Relaxed structures from a DFT study of cyclo[CH2CH2CH2CH2CH2] adsorbed on Si-terminated MnP-type RhSi(011) (axes b < a < c)

They can include metastable forms and reference structures, such as a clean host or a free molecule. Learned potentials proposed many of the starting structures, and made any amorphous part.

A slab (C5H10Rh48Si48), relaxed in rev-vdW-DF2 with the first 48 atoms held:
111
Lattice="13.2151 0 0 -5.5688 11.9845 0 0 0 25" pbc="T T F"
Si 12.645 1.027 6
Si 5.431 1.414 6
Si 7.949 4.023 6
Si 0.735 4.41 6
Si 3.253 7.019 6
Si 9.255 7.406 6
Si -1.443 10.016 6
Si 4.559 10.403 6
Rh 10.353 0.718 6.726
Rh 1.421 2.201 6.726
Rh 5.657 3.714 6.726
Rh 9.94 5.197 6.726
Rh 0.961 6.71 6.726
Rh 5.244 8.194 6.726
Rh -3.735 9.707 6.726
Rh 0.548 11.19 6.726
Rh 3.475 0.243 6.992
Rh 7.711 1.756 6.992
Rh -1.221 3.239 6.992
Rh 3.015 4.752 6.992
Rh 7.298 6.235 6.992
Rh -1.681 7.748 6.992
Rh 2.602 9.231 6.992
Rh 6.838 10.744 6.992
Si 3.701 2.543 7.718
Si 9.702 2.93 7.718
Si -0.995 5.539 7.718
Si 5.006 5.926 7.718
Si 7.524 8.535 7.718
Si 0.31 8.922 7.718
Si 2.828 11.531 7.718
Si -4.386 11.918 7.718
Si 0.161 2.173 8.795
Si 6.162 2.559 8.795
Si 8.68 5.169 8.795
Si 1.466 5.556 8.795
Si 3.984 8.165 8.795
Si -3.23 8.552 8.795
Si -0.712 11.161 8.795
Si 5.289 11.548 8.795
Rh 6.848 0.35 9.521
Rh 11.084 1.863 9.521
Rh 2.152 3.346 9.521
Rh 6.388 4.859 9.521
Rh -2.544 6.343 9.521
Rh 1.692 7.856 9.521
Rh 5.975 9.339 9.521
Rh -3.004 10.852 9.521
Rh 4.222 1.395 9.731
Rh 8.442 2.921 9.727
Rh -0.475 4.392 9.732
Rh 3.746 5.915 9.732
Rh 8.047 7.388 9.73
Rh -0.95 8.912 9.732
Rh 3.35 10.383 9.73
Rh 7.569 11.908 9.731
Si 9.13 0.708 10.476
Si 1.929 1.085 10.486
Si 4.431 3.701 10.489
Si 10.446 4.081 10.49
Si -0.266 6.701 10.485
Si 5.753 7.078 10.482
Si 8.254 9.697 10.485
Si 1.056 10.073 10.486
Si 5.621 0.476 11.661
Si 11.717 0.806 11.662
Si 0.925 3.472 11.663
Si 7.017 3.805 11.656
Si 9.447 6.469 11.665
Si 2.32 6.798 11.664
Si 4.751 9.466 11.663
Si -2.374 9.796 11.665
Rh 7.721 1.59 12.244
Rh 3.323 0.183 12.269
Rh -1.376 3.178 12.272
Rh 3.023 4.586 12.27
Rh 7.145 6.177 12.266
Rh -1.673 7.584 12.269
Rh 2.449 9.17 12.268
Rh 6.847 10.581 12.269
Rh 0.724 1.18 12.509
Rh 5.029 2.654 12.52
Rh 9.239 4.176 12.519
Rh 0.328 5.648 12.507
Rh 4.545 7.177 12.505
Rh 8.848 8.645 12.508
Rh -0.149 10.171 12.509
Rh 4.151 11.639 12.502
Si 9.948 1.957 13.038
Si 2.718 2.359 13.048
Si 5.245 4.97 13.033
Si -1.974 5.353 13.049
Si 0.554 7.955 13.045
Si 6.544 8.351 13.046
Si -4.141 10.952 13.047
Si 1.85 11.347 13.042
H 5.855 2.308 14.789
H 8.071 3.865 14.842
H 7.23 0.58 15.65
H 9.182 1.935 15.689
H 5.904 4.572 15.726
C 5.971 2.366 15.896
C 7.941 3.738 15.938
C 7.122 1.44 16.334
H 5 2.092 16.334
C 6.444 3.774 16.267
C 8.396 2.327 16.359
H 8.517 4.541 16.421
H 6.922 1.021 17.332
H 6.292 3.96 17.344
H 8.835 2.345 17.368

A slab (C5H10Rh48Si48), relaxed in rev-vdW-DF2 with the first 48 atoms held:
111
Lattice="13.2151 0 0 -5.5688 11.9845 0 0 0 25" pbc="T T F"
Si 12.645 1.027 6
Si 5.431 1.414 6
Si 7.949 4.023 6
Si 0.735 4.41 6
Si 3.253 7.019 6
Si 9.255 7.406 6
Si -1.443 10.016 6
Si 4.559 10.403 6
Rh 10.353 0.718 6.726
Rh 1.421 2.201 6.726
Rh 5.657 3.714 6.726
Rh 9.94 5.197 6.726
Rh 0.961 6.71 6.726
Rh 5.244 8.194 6.726
Rh -3.735 9.707 6.726
Rh 0.548 11.19 6.726
Rh 3.475 0.243 6.992
Rh 7.711 1.756 6.992
Rh -1.221 3.239 6.992
Rh 3.015 4.752 6.992
Rh 7.298 6.235 6.992
Rh -1.681 7.748 6.992
Rh 2.602 9.231 6.992
Rh 6.838 10.744 6.992
Si 3.701 2.543 7.718
Si 9.702 2.93 7.718
Si -0.995 5.539 7.718
Si 5.006 5.926 7.718
Si 7.524 8.535 7.718
Si 0.31 8.922 7.718
Si 2.828 11.531 7.718
Si -4.386 11.918 7.718
Si 0.161 2.173 8.795
Si 6.162 2.559 8.795
Si 8.68 5.169 8.795
Si 1.466 5.556 8.795
Si 3.984 8.165 8.795
Si -3.23 8.552 8.795
Si -0.712 11.161 8.795
Si 5.289 11.548 8.795
Rh 6.848 0.35 9.521
Rh 11.084 1.863 9.521
Rh 2.152 3.346 9.521
Rh 6.388 4.859 9.521
Rh -2.544 6.343 9.521
Rh 1.692 7.856 9.521
Rh 5.975 9.339 9.521
Rh -3.004 10.852 9.521
Rh 4.223 1.396 9.728
Rh 8.442 2.921 9.73
Rh -0.474 4.392 9.731
Rh 3.747 5.915 9.732
Rh 8.046 7.389 9.732
Rh -0.95 8.911 9.731
Rh 3.35 10.385 9.732
Rh 7.569 11.908 9.731
Si 9.127 0.71 10.483
Si 1.927 1.087 10.478
Si 4.432 3.702 10.491
Si 10.449 4.082 10.486
Si -0.265 6.701 10.486
Si 5.753 7.077 10.485
Si 8.253 9.697 10.486
Si 1.055 10.072 10.487
Si 5.625 0.479 11.656
Si 11.714 0.809 11.664
Si 0.925 3.477 11.662
Si 7.018 3.804 11.665
Si 9.447 6.471 11.665
Si 2.322 6.798 11.664
Si 4.75 9.465 11.664
Si -2.374 9.794 11.662
Rh 3.321 0.184 12.251
Rh 7.722 1.594 12.265
Rh -1.373 3.179 12.27
Rh 3.025 4.588 12.272
Rh 7.147 6.174 12.271
Rh -1.672 7.586 12.268
Rh 2.449 9.17 12.271
Rh 6.847 10.581 12.269
Rh 0.723 1.181 12.503
Rh 5.026 2.65 12.524
Rh 9.244 4.178 12.508
Rh 0.328 5.651 12.511
Rh 4.547 7.174 12.507
Rh 8.85 8.647 12.511
Rh -0.149 10.174 12.514
Rh 4.155 11.642 12.506
Si 9.947 1.965 13.048
Si 2.712 2.36 13.039
Si 5.249 4.963 13.048
Si -1.975 5.355 13.047
Si 0.555 7.957 13.049
Si 6.544 8.351 13.045
Si -4.142 10.955 13.044
Si 1.857 11.347 13.035
H 5.259 1.71 14.808
H -0.911 11.051 14.86
H 6.752 0.012 15.717
H 3.061 2.012 15.666
H -3.017 11.676 15.768
C 5.206 1.578 15.913
C -0.875 11.216 15.959
C 5.821 0.221 16.273
C 3.734 1.47 16.358
H 5.733 2.436 16.355
H -0.742 10.231 16.43
C -2.159 11.937 16.41
H 6.074 0.188 17.347
H 3.59 1.935 17.344
H -2.431 11.637 17.434

A slab (C5H10Rh48Si48), relaxed in rev-vdW-DF2 with the first 48 atoms held:
111
Lattice="13.2151 0 0 -5.5688 11.9845 0 0 0 25" pbc="T T F"
Si 12.645 1.027 6
Si 5.431 1.414 6
Si 7.949 4.023 6
Si 0.735 4.41 6
Si 3.253 7.019 6
Si 9.255 7.406 6
Si -1.443 10.016 6
Si 4.559 10.403 6
Rh 10.353 0.718 6.726
Rh 1.421 2.201 6.726
Rh 5.657 3.714 6.726
Rh 9.94 5.197 6.726
Rh 0.961 6.71 6.726
Rh 5.244 8.194 6.726
Rh -3.735 9.707 6.726
Rh 0.548 11.19 6.726
Rh 3.475 0.243 6.992
Rh 7.711 1.756 6.992
Rh -1.221 3.239 6.992
Rh 3.015 4.752 6.992
Rh 7.298 6.235 6.992
Rh -1.681 7.748 6.992
Rh 2.602 9.231 6.992
Rh 6.838 10.744 6.992
Si 3.701 2.543 7.718
Si 9.702 2.93 7.718
Si -0.995 5.539 7.718
Si 5.006 5.926 7.718
Si 7.524 8.535 7.718
Si 0.31 8.922 7.718
Si 2.828 11.531 7.718
Si -4.386 11.918 7.718
Si 0.161 2.173 8.795
Si 6.162 2.559 8.795
Si 8.68 5.169 8.795
Si 1.466 5.556 8.795
Si 3.984 8.165 8.795
Si -3.23 8.552 8.795
Si -0.712 11.161 8.795
Si 5.289 11.548 8.795
Rh 6.848 0.35 9.521
Rh 11.084 1.863 9.521
Rh 2.152 3.346 9.521
Rh 6.388 4.859 9.521
Rh -2.544 6.343 9.521
Rh 1.692 7.856 9.521
Rh 5.975 9.339 9.521
Rh -3.004 10.852 9.521
Rh 4.223 1.395 9.731
Rh 8.442 2.919 9.731
Rh -0.474 4.391 9.731
Rh 3.746 5.917 9.727
Rh 8.045 7.388 9.732
Rh -0.95 8.912 9.732
Rh 3.351 10.385 9.73
Rh 7.569 11.909 9.732
Si 9.127 0.709 10.485
Si 1.929 1.084 10.486
Si 4.434 3.704 10.476
Si 10.448 4.081 10.486
Si -0.266 6.698 10.488
Si 5.75 7.077 10.491
Si 8.253 9.697 10.485
Si 1.057 10.074 10.483
Si 5.625 0.477 11.663
Si 11.715 0.807 11.665
Si 0.926 3.472 11.661
Si 7.022 3.802 11.662
Si 9.445 6.468 11.664
Si 2.322 6.801 11.656
Si 4.751 9.464 11.665
Si -2.375 9.794 11.664
Rh 3.025 4.586 12.245
Rh 3.323 0.181 12.269
Rh 7.72 1.592 12.269
Rh -1.372 3.179 12.269
Rh 7.144 6.174 12.272
Rh -1.673 7.582 12.271
Rh 2.45 9.172 12.266
Rh 6.846 10.58 12.27
Rh 0.725 1.182 12.51
Rh 5.024 2.65 12.502
Rh 9.244 4.176 12.51
Rh 0.333 5.65 12.517
Rh 4.543 7.171 12.521
Rh 8.848 8.644 12.507
Rh -0.15 10.172 12.505
Rh 4.153 11.641 12.508
Si 9.947 1.963 13.047
Si 2.724 2.358 13.043
Si 5.253 4.952 13.038
Si -1.976 5.354 13.048
Si 0.551 7.964 13.035
Si 6.546 8.349 13.049
Si -4.142 10.951 13.045
Si 1.849 11.346 13.047
H 1.286 5.288 14.815
H 3.47 6.895 14.834
H 2.692 3.587 15.695
H 4.615 4.982 15.668
H 1.299 7.562 15.731
C 1.408 5.359 15.919
C 3.353 6.768 15.933
C 1.858 6.779 16.274
C 2.577 4.459 16.361
H 0.445 5.072 16.368
C 3.837 5.367 16.354
H 3.919 7.583 16.407
H 2.395 4.059 17.37
H 4.301 5.397 17.351
H 1.712 6.97 17.351

A slab (C5H10Rh48Si48), relaxed in rev-vdW-DF2 with the first 48 atoms held:
111
Lattice="13.2151 0 0 -5.5688 11.9845 0 0 0 25" pbc="T T F"
Si 12.645 1.027 6
Si 5.431 1.414 6
Si 7.949 4.023 6
Si 0.735 4.41 6
Si 3.253 7.019 6
Si 9.255 7.406 6
Si -1.443 10.016 6
Si 4.559 10.403 6
Rh 10.353 0.718 6.726
Rh 1.421 2.201 6.726
Rh 5.657 3.714 6.726
Rh 9.94 5.197 6.726
Rh 0.961 6.71 6.726
Rh 5.244 8.194 6.726
Rh -3.735 9.707 6.726
Rh 0.548 11.19 6.726
Rh 3.475 0.243 6.992
Rh 7.711 1.756 6.992
Rh -1.221 3.239 6.992
Rh 3.015 4.752 6.992
Rh 7.298 6.235 6.992
Rh -1.681 7.748 6.992
Rh 2.602 9.231 6.992
Rh 6.838 10.744 6.992
Si 3.701 2.543 7.718
Si 9.702 2.93 7.718
Si -0.995 5.539 7.718
Si 5.006 5.926 7.718
Si 7.524 8.535 7.718
Si 0.31 8.922 7.718
Si 2.828 11.531 7.718
Si -4.386 11.918 7.718
Si 0.161 2.173 8.795
Si 6.162 2.559 8.795
Si 8.68 5.169 8.795
Si 1.466 5.556 8.795
Si 3.984 8.165 8.795
Si -3.23 8.552 8.795
Si -0.712 11.161 8.795
Si 5.289 11.548 8.795
Rh 6.848 0.35 9.521
Rh 11.084 1.863 9.521
Rh 2.152 3.346 9.521
Rh 6.388 4.859 9.521
Rh -2.544 6.343 9.521
Rh 1.692 7.856 9.521
Rh 5.975 9.339 9.521
Rh -3.004 10.852 9.521
Rh 4.224 1.396 9.729
Rh 8.442 2.92 9.732
Rh -0.473 4.391 9.73
Rh 3.746 5.916 9.731
Rh 8.045 7.387 9.73
Rh -0.949 8.913 9.728
Rh 3.349 10.384 9.731
Rh 7.57 11.908 9.733
Si 9.125 0.709 10.485
Si 1.931 1.086 10.481
Si 4.43 3.705 10.486
Si 10.448 4.081 10.484
Si -0.263 6.701 10.479
Si 5.751 7.078 10.485
Si 8.254 9.692 10.491
Si 1.055 10.073 10.488
Si 5.623 0.477 11.664
Si 11.711 0.804 11.664
Si 0.929 3.475 11.663
Si 7.017 3.804 11.664
Si 9.444 6.47 11.66
Si 2.323 6.799 11.663
Si 4.748 9.465 11.662
Si -2.374 9.797 11.662
Rh 3.323 0.185 12.263
Rh 7.719 1.593 12.269
Rh -1.374 3.177 12.265
Rh 3.023 4.588 12.27
Rh 7.145 6.176 12.267
Rh -1.671 7.583 12.253
Rh 2.448 9.171 12.27
Rh 6.845 10.577 12.272
Rh 0.721 1.185 12.501
Rh 5.025 2.654 12.508
Rh 9.242 4.178 12.508
Rh 0.329 5.649 12.505
Rh 4.546 7.172 12.508
Rh 8.851 8.646 12.524
Rh -0.151 10.168 12.516
Rh 4.15 11.64 12.509
Si 9.945 1.963 13.045
Si 2.72 2.357 13.047
Si 5.25 4.96 13.048
Si -1.974 5.352 13.038
Si 0.555 7.954 13.042
Si 6.537 8.352 13.049
Si -4.147 10.964 13.033
Si 1.847 11.346 13.049
H 9.362 8.017 14.744
H -1.71 9.894 15.092
H -3.76 10.911 15.416
H -1.608 7.558 15.639
C 9.445 7.948 15.856
H 9.025 6.972 16.142
H 7.75 9.356 16.053
C -2.087 9.666 16.106
C -2.306 8.147 16.254
C -3.484 10.311 16.311
C 8.738 9.146 16.495
H -1.34 10.053 16.813
H -3.51 11.022 17.149
H -2.165 7.837 17.303
H 8.578 8.95 17.568

A slab (C5H10Rh48Si48), relaxed in rev-vdW-DF2 with the first 48 atoms held:
111
Lattice="13.2151 0 0 -5.5688 11.9845 0 0 0 25" pbc="T T F"
Si 12.645 1.027 6
Si 5.431 1.414 6
Si 7.949 4.023 6
Si 0.735 4.41 6
Si 3.253 7.019 6
Si 9.255 7.406 6
Si -1.443 10.016 6
Si 4.559 10.403 6
Rh 10.353 0.718 6.726
Rh 1.421 2.201 6.726
Rh 5.657 3.714 6.726
Rh 9.94 5.197 6.726
Rh 0.961 6.71 6.726
Rh 5.244 8.194 6.726
Rh -3.735 9.707 6.726
Rh 0.548 11.19 6.726
Rh 3.475 0.243 6.992
Rh 7.711 1.756 6.992
Rh -1.221 3.239 6.992
Rh 3.015 4.752 6.992
Rh 7.298 6.235 6.992
Rh -1.681 7.748 6.992
Rh 2.602 9.231 6.992
Rh 6.838 10.744 6.992
Si 3.701 2.543 7.718
Si 9.702 2.93 7.718
Si -0.995 5.539 7.718
Si 5.006 5.926 7.718
Si 7.524 8.535 7.718
Si 0.31 8.922 7.718
Si 2.828 11.531 7.718
Si -4.386 11.918 7.718
Si 0.161 2.173 8.795
Si 6.162 2.559 8.795
Si 8.68 5.169 8.795
Si 1.466 5.556 8.795
Si 3.984 8.165 8.795
Si -3.23 8.552 8.795
Si -0.712 11.161 8.795
Si 5.289 11.548 8.795
Rh 6.848 0.35 9.521
Rh 11.084 1.863 9.521
Rh 2.152 3.346 9.521
Rh 6.388 4.859 9.521
Rh -2.544 6.343 9.521
Rh 1.692 7.856 9.521
Rh 5.975 9.339 9.521
Rh -3.004 10.852 9.521
Rh 4.221 1.394 9.73
Rh 8.442 2.921 9.729
Rh -0.475 4.392 9.731
Rh 3.746 5.916 9.732
Rh 8.046 7.388 9.73
Rh -0.95 8.912 9.732
Rh 3.35 10.384 9.73
Rh 7.569 11.908 9.731
Si 9.129 0.709 10.48
Si 1.928 1.085 10.484
Si 4.431 3.7 10.488
Si 10.447 4.081 10.488
Si -0.267 6.701 10.485
Si 5.754 7.078 10.482
Si 8.253 9.698 10.486
Si 1.056 10.073 10.484
Si 5.621 0.477 11.659
Si 11.714 0.807 11.664
Si 0.923 3.472 11.662
Si 7.017 3.805 11.662
Si 9.445 6.469 11.665
Si 2.319 6.796 11.664
Si 4.752 9.467 11.663
Si -2.375 9.796 11.664
Rh 3.321 0.183 12.266
Rh 7.721 1.591 12.255
Rh -1.376 3.178 12.27
Rh 3.02 4.584 12.268
Rh 7.145 6.176 12.267
Rh -1.674 7.584 12.268
Rh 2.449 9.169 12.265
Rh 6.846 10.58 12.27
Rh 0.722 1.179 12.507
Rh 5.027 2.653 12.521
Rh 9.24 4.176 12.514
Rh 0.326 5.648 12.508
Rh 4.543 7.177 12.501
Rh 8.848 8.646 12.508
Rh -0.15 10.17 12.508
Rh 4.151 11.641 12.506
Si 9.946 1.962 13.044
Si 2.713 2.36 13.048
Si 5.241 4.971 13.031
Si -1.977 5.354 13.048
Si 0.553 7.955 13.045
Si 6.543 8.349 13.048
Si -4.142 10.952 13.048
Si 1.849 11.344 13.039
H 5.556 1.985 14.71
H 7.484 4.043 15.145
H 5.344 4.878 15.462
H 7.806 1.723 15.669
C 5.611 1.903 15.824
H 3.787 3.143 15.983
H 5.276 0.885 16.078
C 7.113 3.767 16.149
C 7.037 2.232 16.27
C 5.658 4.272 16.34
C 4.773 3.014 16.46
H 7.809 4.212 16.873
H 5.549 4.944 17.204
H 7.175 1.919 17.319
H 4.59 2.778 17.521
